Relaxed structures: P63/mmc MoSe2(0001) on Cmc21 BaMgF4(010)

10 cells of MoSe2(0001) on 4 of BaMgF4(010), with [1-100] along [001]; the film is strained by +0.5% and −0.7% in the plane and +0.4% along its normal. The learned potential PET-MAD placed the film on the substrate, for up to three pairs of terminations. DFT then relaxed up to 6 Å on each side of the interface, with the rest of the substrate held and the rest of the film rigid, and the same atoms of each slab alone.

The strained slab of P63/mmc MoSe2(0001) alone (40 Mo and 80 Se atoms), relaxed in r2SCAN+rVV10:
120
Lattice="0 5.7646 0 -16.434 0 0 0 0 38.4" pbc="T T F"
Se -14.013 0.091 7.671
Se -10.726 0.091 7.671
Se -7.439 0.091 7.671
Se -4.153 0.091 7.671
Se -0.866 0.091 7.671
Se -15.657 2.973 7.671
Se -12.37 2.973 7.671
Se -9.083 2.973 7.671
Se -5.796 2.973 7.671
Se -2.509 2.973 7.671
Mo -14.013 2.008 9.328
Mo -10.726 2.008 9.328
Mo -7.439 2.008 9.328
Mo -4.153 2.008 9.327
Mo -0.866 2.008 9.328
Mo -15.657 4.89 9.328
Mo -12.37 4.891 9.328
Mo -9.083 4.891 9.328
Mo -5.796 4.89 9.328
Mo -2.509 4.89 9.328
Se -14.013 0.091 10.985
Se -10.726 0.091 10.985
Se -7.439 0.091 10.985
Se -4.153 0.091 10.985
Se -0.866 0.091 10.985
Se -15.657 2.973 10.985
Se -12.37 2.973 10.985
Se -9.083 2.973 10.985
Se -5.796 2.973 10.985
Se -2.509 2.973 10.985
Se -14.014 1.987 14.253
Se -10.727 1.987 14.253
Se -7.44 1.987 14.253
Se -4.153 1.987 14.253
Se -0.866 1.987 14.253
Se -15.657 4.87 14.253
Se -12.37 4.87 14.253
Se -9.083 4.87 14.253
Se -5.797 4.87 14.253
Se -2.51 4.87 14.253
Mo -14.014 0.07 15.913
Mo -10.727 0.07 15.913
Mo -7.44 0.07 15.913
Mo -4.153 0.07 15.913
Mo -0.866 0.07 15.913
Mo -15.657 2.952 15.913
Mo -12.37 2.952 15.913
Mo -9.083 2.952 15.913
Mo -5.797 2.952 15.913
Mo -2.51 2.952 15.913
Se -14.014 1.987 17.574
Se -10.727 1.987 17.574
Se -7.44 1.987 17.574
Se -4.153 1.987 17.574
Se -0.866 1.987 17.574
Se -15.657 4.87 17.574
Se -12.37 4.87 17.574
Se -9.083 4.87 17.574
Se -5.796 4.87 17.574
Se -2.51 4.87 17.574
Se -14.014 0.069 20.84
Se -10.727 0.069 20.84
Se -7.44 0.069 20.84
Se -4.153 0.069 20.84
Se -0.866 0.069 20.84
Se -15.657 2.952 20.84
Se -12.37 2.952 20.84
Se -9.083 2.952 20.84
Se -5.797 2.952 20.84
Se -2.51 2.952 20.84
Mo -14.014 1.987 22.5
Mo -10.727 1.987 22.5
Mo -7.44 1.987 22.5
Mo -4.153 1.987 22.5
Mo -0.867 1.987 22.5
Mo -15.657 4.869 22.5
Mo -12.37 4.869 22.5
Mo -9.084 4.869 22.5
Mo -5.797 4.869 22.5
Mo -2.51 4.869 22.5
Se -14.014 0.069 24.16
Se -10.727 0.069 24.16
Se -7.44 0.069 24.16
Se -4.153 0.069 24.16
Se -0.866 0.069 24.16
Se -15.657 2.952 24.16
Se -12.37 2.952 24.16
Se -9.083 2.952 24.16
Se -5.797 2.952 24.16
Se -2.51 2.952 24.16
Se -14.011 1.976 27.441
Se -10.724 1.976 27.441
Se -7.437 1.976 27.441
Se -4.151 1.976 27.441
Se -0.864 1.976 27.441
Se -15.654 4.859 27.441
Se -12.367 4.859 27.441
Se -9.081 4.859 27.441
Se -5.794 4.859 27.441
Se -2.507 4.859 27.441
Mo -14.01 0.06 29.091
Mo -10.724 0.06 29.091
Mo -7.437 0.06 29.091
Mo -4.15 0.06 29.091
Mo -0.863 0.06 29.091
Mo -15.654 2.942 29.091
Mo -12.367 2.942 29.091
Mo -9.08 2.942 29.091
Mo -5.793 2.942 29.091
Mo -2.507 2.942 29.091
Se -14.009 1.977 30.747
Se -10.722 1.977 30.747
Se -7.435 1.977 30.747
Se -4.148 1.977 30.747
Se -0.862 1.977 30.747
Se -15.652 4.86 30.747
Se -12.365 4.86 30.747
Se -9.078 4.86 30.747
Se -5.792 4.86 30.747
Se -2.505 4.86 30.747
